Relaxed structures: R-3 La4Ti3O12(10-14) on P-4m2 AlInP2(001) [zincblende (100)]

1 cell of La4Ti3O12(10-14) on 4 of AlInP2(001), with [1-210] along [110]; the film is strained by +4.7% and +1.9% in the plane and −2.1% along its normal. The learned potential PET-MAD placed the film on the substrate, for up to three pairs of terminations. DFT then relaxed up to 6 Å on each side of the interface, with the rest of the substrate held and the rest of the film rigid, and the same atoms of each slab alone.

The interface (16 Al, 16 In, 20 La, 60 O, 32 P and 15 Ti atoms), relaxed in r2SCAN+rVV10:
159
Lattice="3.9996 3.9996 0 -7.9992 7.9992 0 0 0 56" pbc="T T F"
In -0.004 0.006 7.241
In -4.003 4.006 7.241
P -0.002 2.36 7.543
P -0.002 5.654 7.543
P -4.002 6.36 7.543
P -4.001 9.653 7.543
Al 1.999 2.001 8.903
Al -2.001 6 8.903
Al 1.997 5.999 8.901
Al -2.003 9.999 8.901
P -2.015 4.001 10.221
P 2.019 3.999 10.223
P -6.015 8 10.221
P -1.981 7.998 10.223
In 0 0 11.766
In -4 4 11.766
In 0 4 11.766
In -4 7.999 11.766
P 0 2 13.316
P -4 5.999 13.316
P 0 5.999 13.316
P -4 9.999 13.316
Al -2 2 14.61
Al 2 2 14.61
Al -5.999 5.999 14.61
Al -2 5.999 14.61
P -2 4 15.905
P 2 4 15.905
P -5.999 7.999 15.905
P -2 7.999 15.905
In 0 0 17.454
In -4 4 17.454
In 0 4 17.454
In -4 7.999 17.454
P 0 2 19.004
P -4 5.999 19.004
P 0 5.999 19.004
P -4 9.999 19.004
Al -2 2 20.298
Al 2 2 20.298
Al -5.999 5.999 20.298
Al -2 5.999 20.298
P -2 4 21.593
P 2 4 21.593
P -5.999 7.999 21.593
P -2 7.999 21.593
In 0.006 0.058 23.141
In -0.008 4.078 23.135
In -4.005 7.908 23.133
In 0.006 7.983 23.165
P -3.961 9.962 24.565
P -0.09 2.094 24.655
P -3.939 5.95 24.77
P -0.001 6.021 24.772
Al 2.007 2.129 25.756
Al -2.029 9.891 25.932
Al -2.022 2.084 26.116
Al -1.939 5.911 26.156
P -6.305 8.082 26.844
P 2.273 3.977 27.207
P -1.838 7.954 27.531
P -2.197 4.032 27.608
In -4.23 7.665 28.006
In 0.149 3.678 28.393
O -5.375 6.427 29.331
La -7.631 7.743 29.402
O 0.123 1.964 29.622
Ti -1.283 8.806 30.212
O 0.419 4.752 30.334
O -0.103 7.357 30.627
La -1.999 5.585 30.761
O -2.72 8.028 30.944
O -4.825 10.473 31.078
Ti 1.242 6.029 31.414
O -6.674 8.165 31.6
O -4.478 5.71 31.659
La 0.661 2.628 31.771
O -1.736 3.677 32.101
O 2.694 5.035 32.057
Ti -4.052 11.252 32.535
La -4.572 7.886 32.734
O 0.259 5.644 32.865
O -2.253 6.187 33.096
O -3.114 9.825 33.247
La -0.893 8.214 33.428
O 2.321 2.713 33.609
Ti -1.431 4.766 33.953
O -7.496 8.487 34.109
O -0.213 3.119 34.529
La 2.017 5.346 34.562
O -2.834 3.902 34.773
O -4.717 6.326 34.768
Ti 1.344 1.958 35.092
O -2.446 8.025 35.338
O -0.581 5.64 35.388
O -5.091 8.854 35.632
La -3.252 10.536 35.652
O 2.131 3.451 36.147
Ti -3.853 7.15 36.238
O 0.353 1.214 36.614
La -0.454 7.76 36.843
O 1.8 6.072 36.926
La -0.746 4.04 37.131
O -3 5.73 37.052
O -5.552 6.592 37.364
Ti 2.654 4.651 37.737
O -3.323 8.351 37.832
La -5.952 9.266 38.319
O -4.105 10.946 38.351
O 1.247 3.777 38.639
O -0.617 6.162 38.59
Ti -2.543 9.845 38.881
O -2.334 3.913 39.127
O -0.469 1.528 39.178
La -3.14 6.424 39.442
O -0.979 8.742 39.421
O -5.756 7.338 39.936
Ti 0.259 7.038 40.027
O -3.534 9.101 40.404
La -0.341 3.648 40.632
O 1.912 1.96 40.715
O 1.111 5.618 40.841
La 3.366 3.928 40.921
O -1.44 6.48 41.153
Ti -5.233 8.539 41.526
O -3.211 4.239 41.621
O -3.993 6.834 42.141
La -1.84 9.154 42.109
O -0.504 2.05 42.379
O -6.64 7.665 42.429
Ti -2.431 5.733 42.671
O 1.778 3.801 42.917
O -4.356 9.415 42.967
O -0.853 4.62 43.268
La 1.065 6.259 43.28
O -1.704 7.273 43.698
Ti 0.39 2.929 43.806
O -3.398 5.044 44.159
La -4.118 11.341 44.308
O 1.218 1.506 44.578
O -1.957 9.84 44.561
O -1.179 2.412 45.19
Ti -0.995 8.336 45.154
La -4.392 7.611 45.251
O 0.925 4.08 45.476
O 0.201 6.712 45.507
La -1.592 4.872 45.857
O -4.568 9.888 46.235
O -2.155 7.464 46.429
O -4.106 5.266 46.64
O -6.348 7.802 46.638
Ti 1.549 5.666 46.695
La 0.958 2.123 46.794
O 3.046 4.485 47.398
Ti -3.661 10.885 47.52
O -2.187 3.269 47.599
O -0.009 5.409 47.719
La -0.512 7.675 48.091
O -3.06 9.902 48.757

The strained slab of R-3 La4Ti3O12(10-14) alone (20 La, 60 O and 15 Ti atoms), relaxed in r2SCAN+rVV10:
95
Lattice="3.9996 3.9996 0 -7.9992 7.9992 0 0 0 33.6" pbc="T T F"
O -6.212 6.413 6.892
O -3.483 5.051 7.127
La -7.758 7.885 7.288
O -0.732 2.109 7.884
Ti -5.041 5.413 7.888
O 0.553 4.965 8.117
La -1.834 5.622 8.586
O -1.634 7.912 8.775
O -4.928 10.72 8.81
Ti 1.792 5.978 8.943
O -6.767 8.301 9.319
O -4.424 6.217 9.418
La 0.722 2.954 9.704
O -2.301 3.604 9.881
O 2.688 4.967 10.198
Ti -4.017 11.344 10.376
O 0.052 5.112 10.679
La -4.745 8.051 10.895
O -3.078 9.828 10.937
O -2.293 6.291 11.025
La -0.878 8.379 11.096
O 2.395 2.556 11.418
Ti -1.469 4.904 11.797
O -7.279 8.359 11.922
O -0.197 2.995 12.372
La 1.81 5.482 12.404
O -2.891 3.881 12.617
O -4.779 6.361 12.631
Ti 1.332 1.974 12.953
O -0.593 5.656 13.25
O -2.458 8.041 13.199
O -5.103 8.871 13.493
La -3.265 10.553 13.514
O 2.118 3.467 14.008
Ti -3.865 7.167 14.099
O 0.341 1.231 14.476
La -0.466 7.777 14.705
O 1.788 6.088 14.787
O -3.013 5.747 14.913
La -0.758 4.057 14.993
O -5.564 6.609 15.225
Ti 2.642 4.668 15.598
O -3.336 8.367 15.693
La -5.964 9.283 16.181
O -4.117 10.963 16.213
O 1.235 3.794 16.501
O -0.629 6.179 16.451
Ti -2.556 9.861 16.743
O -0.481 1.544 17.039
O -2.346 3.929 16.989
La -3.152 6.441 17.303
O -0.991 8.759 17.283
O -5.769 7.355 17.798
Ti 0.247 7.055 17.889
O -3.547 9.118 18.265
La -0.354 3.665 18.494
O 1.9 1.976 18.577
O 1.099 5.634 18.703
La 3.354 3.945 18.782
O -1.453 6.496 19.015
Ti -5.245 8.555 19.388
O -3.223 4.255 19.483
O -4.005 6.851 20.002
La -1.852 9.17 19.97
O -0.517 2.067 20.241
O -6.652 7.681 20.29
Ti -2.443 5.75 20.532
O 1.766 3.817 20.778
O -4.368 9.431 20.829
O -0.866 4.637 21.13
La 1.052 6.276 21.142
O -1.716 7.289 21.56
Ti 0.377 2.945 21.667
O -3.41 5.061 22.021
La -4.13 11.357 22.169
O 1.206 1.522 22.44
O -1.969 9.856 22.423
Ti -1.007 8.353 23.016
O -1.191 2.428 23.051
La -4.404 7.627 23.113
O 0.913 4.096 23.338
O 0.189 6.728 23.368
La -1.604 4.888 23.718
O -4.581 9.904 24.097
O -2.167 7.48 24.291
O -4.118 5.282 24.501
O -6.361 7.819 24.5
Ti 1.536 5.682 24.557
La 0.946 2.139 24.656
O 3.034 4.502 25.26
Ti -3.674 10.902 25.381
O -2.2 3.285 25.46
O -0.022 5.425 25.581
La -0.525 7.691 25.952
O -3.072 9.919 26.619

The interface (16 Al, 16 In, 20 La, 60 O, 32 P and 15 Ti atoms), relaxed in r2SCAN+rVV10:
159
Lattice="3.9996 3.9996 0 -7.9992 7.9992 0 0 0 56" pbc="T T F"
In -0.004 0.006 7.186
In -4.003 4.006 7.186
P -0.002 2.36 7.488
P -0.002 5.654 7.488
P -4.002 6.36 7.488
P -4.001 9.653 7.488
Al 1.999 2.001 8.849
Al -2.001 6 8.849
Al 1.997 5.999 8.847
Al -2.003 9.999 8.847
P -2.015 4.001 10.167
P 2.019 3.999 10.168
P -6.015 8 10.167
P -1.981 7.998 10.168
In 0 0 11.712
In -4 4 11.712
In 0 4 11.712
In -4 7.999 11.712
P 0 2 13.261
P -4 5.999 13.261
P 0 5.999 13.261
P -4 9.999 13.261
Al -2 2 14.556
Al 2 2 14.556
Al -5.999 5.999 14.556
Al -2 5.999 14.556
P -2 4 15.85
P 2 4 15.85
P -5.999 7.999 15.85
P -2 7.999 15.85
In 0 0 17.4
In -4 4 17.4
In 0 4 17.4
In -4 7.999 17.4
P 0 2 18.949
P -4 5.999 18.949
P 0 5.999 18.949
P -4 9.999 18.949
Al -2 2 20.244
Al 2 2 20.244
Al -5.999 5.999 20.244
Al -2 5.999 20.244
P -2 4 21.538
P 2 4 21.538
P -5.999 7.999 21.538
P -2 7.999 21.538
In -0.011 0.047 23.117
In 0 3.921 23.081
In -0.003 7.971 23.105
In -3.991 8.074 23.062
P -3.961 6.06 24.546
P 0.033 5.906 24.605
P -0.071 2.007 24.75
P -4.089 10.036 24.662
Al -5.982 6.112 25.79
Al -1.969 5.908 25.858
Al 1.924 2.024 26.073
Al 1.897 5.917 26.081
P -1.553 8.033 26.85
P -2.377 3.993 27.337
P -6.263 7.962 27.339
In -3.844 8.187 27.537
P 2.172 3.973 27.567
In -0.164 3.603 28.286
O -3.463 6.897 29.322
O -3.707 9.537 29.258
La -4.59 4.887 29.55
O -0.344 2.442 30.11
Ti -4.288 8.147 30.395
La -3.634 11.444 30.554
O -2.783 4.612 31.037
O -5.389 6.654 31.039
O -5.944 9.308 31.04
O -1.006 7.037 31.441
Ti 0.846 2.789 31.451
La 1.472 6.274 31.836
O -3.364 8.759 31.801
O 2.379 3.899 31.923
O -0.161 4.457 32.066
Ti -1.865 5.597 32.27
O 0.02 1.918 32.823
O -7.154 7.336 33.072
La -1.263 8.914 33.053
O -3.342 6.374 33.215
La -5.078 8.647 33.405
O -2.492 3.856 33.575
Ti 3.484 4.165 33.901
O -0.792 6.245 34.028
La 0.026 3.637 34.54
O 1.782 5.349 34.523
O 2.572 2.733 34.67
O -2.977 8.844 34.796
Ti 0.68 6.919 35.063
O -5.252 7.128 35.309
O 0.363 0.994 35.359
O -4.422 4.484 35.603
La -2.74 6.322 35.623
O -1.826 3.706 36.118
Ti -2.127 9.721 36.209
O -0.063 5.928 36.585
La -5.516 9.121 36.814
O 0.795 3.375 36.897
O -3.547 10.573 37.023
La 2.763 4.829 37.102
O -2.685 8.022 37.335
Ti -0.626 4.229 37.708
O -4.926 6.251 37.803
O -2.33 5.469 38.322
La -0.011 7.622 38.29
O 0.885 0.958 38.561
O -1.5 2.822 38.61
Ti -3.431 7.031 38.852
O 2.635 3.241 39.098
O 0.25 5.106 39.149
O -4.534 8.595 39.392
La -2.853 10.434 39.413
O -1.938 7.817 39.907
Ti 1.761 1.834 39.998
O -4.175 6.04 40.374
La 2.371 5.233 40.603
O -3.317 3.487 40.686
O 0.341 2.686 40.812
La -1.349 4.941 40.892
O -6.796 8.134 41.124
Ti -0.738 8.341 41.497
O -5.038 10.363 41.592
La -4.122 7.734 42.08
O -2.442 9.581 42.112
O 0.773 5.07 42.35
O -1.612 6.934 42.4
Ti -3.544 11.143 42.642
O -1.476 3.353 42.888
O -3.861 5.218 42.938
La 1.054 2.483 43.134
O -0.595 0.693 43.155
O -5.99 7.737 43.667
Ti 1.627 5.975 43.791
O -4.232 10.144 44.169
La -1.959 5.498 44.449
La -1.672 9.318 44.536
O 0.234 6.783 44.635
O -3.4 7.608 44.585
O 1.228 4.165 44.751
O -1.157 2.213 45.538
Ti -4.926 8.544 45.509
O 1.432 1.653 45.649
La 3.66 3.916 45.824
Ti 0.415 3.417 46.202
O -3.719 5.127 46.349
O -5.845 7.08 46.263
O -0.845 4.752 46.443
O -3.943 9.375 46.754
La 0.833 6.567 47.045
O 1.675 4.056 47.319
O -1.487 7.159 47.574
Ti -2.691 5.699 47.844
La -1.833 9.363 47.981
O -2.469 4.105 48.591
O -4.041 6.425 48.781

The strained slab of R-3 La4Ti3O12(10-14) alone (20 La, 60 O and 15 Ti atoms), relaxed in r2SCAN+rVV10:
95
Lattice="3.9996 3.9996 0 -7.9992 7.9992 0 0 0 33.6" pbc="T T F"
O -3.966 7.272 6.864
O -3.297 9.969 7.207
La -4.972 5.452 7.585
Ti -4.301 8.606 8.05
O -0.627 2.048 8.379
O -5.839 9.739 8.551
La -3.731 11.668 8.77
O -3.096 4.79 8.987
O -5.354 7.134 9.084
Ti 0.69 2.824 9.348
O -1.106 6.98 9.419
O -3.275 8.881 9.565
La 1.311 6.281 9.798
O -0.32 4.373 9.912
O 2.3 3.982 10.16
Ti -2.024 5.601 10.214
O 0.375 1.847 10.816
La -1.288 8.836 11.038
O -7.191 7.25 11.087
O -3.425 6.448 11.196
La -5.019 8.556 11.246
O -2.578 3.901 11.497
Ti 3.429 4.105 11.901
O -0.814 6.255 11.964
La 0.063 3.57 12.501
O 1.771 5.39 12.501
O 2.57 2.716 12.731
O -2.993 8.824 12.739
Ti 0.651 6.928 13.022
O 0.333 1.004 13.318
O -5.281 7.138 13.268
O -4.451 4.493 13.562
La -2.769 6.331 13.582
O -1.855 3.715 14.077
Ti -2.156 9.73 14.168
O -0.092 5.937 14.544
La -5.545 9.13 14.773
O 0.765 3.384 14.856
O -3.576 10.583 14.982
La 2.734 4.838 15.061
O -2.714 8.031 15.293
Ti -0.655 4.238 15.666
O -4.955 6.261 15.762
La -0.04 7.631 16.249
O -2.359 5.479 16.281
O 0.856 0.968 16.52
O -1.529 2.831 16.569
Ti -3.461 7.04 16.811
O 2.606 3.25 17.057
O 0.221 5.115 17.108
O -4.563 8.605 17.351
La -2.882 10.443 17.372
O -1.967 7.827 17.866
Ti 1.732 1.843 17.957
O -4.204 6.049 18.334
O -3.346 3.497 18.645
La 2.342 5.243 18.562
O 0.311 2.696 18.771
La -1.378 4.951 18.851
O -6.826 8.143 19.083
Ti -0.767 8.35 19.456
O -5.067 10.372 19.551
La -4.152 7.744 20.038
O -2.471 9.59 20.071
O 0.744 5.08 20.309
O -1.641 6.943 20.358
Ti -3.573 11.152 20.601
O -1.505 3.362 20.847
O -3.89 5.228 20.897
O -0.624 0.702 21.114
La 1.025 2.493 21.093
O -6.019 7.746 21.626
Ti 1.598 5.985 21.75
O -4.261 10.153 22.128
La -1.989 5.508 22.408
O -3.429 7.618 22.544
La -1.701 9.327 22.495
O 0.204 6.792 22.594
O 1.199 4.174 22.71
O -1.186 2.223 23.497
Ti -4.955 8.553 23.468
O 1.403 1.662 23.608
La 3.631 3.926 23.783
Ti 0.386 3.426 24.161
O -5.875 7.089 24.222
O -3.748 5.137 24.308
O -0.874 4.761 24.402
O -3.972 9.384 24.713
La 0.803 6.577 25.004
O 1.645 4.065 25.278
O -1.516 7.169 25.533
Ti -2.72 5.708 25.803
La -1.862 9.372 25.939
O -2.498 4.114 26.55
O -4.071 6.435 26.741
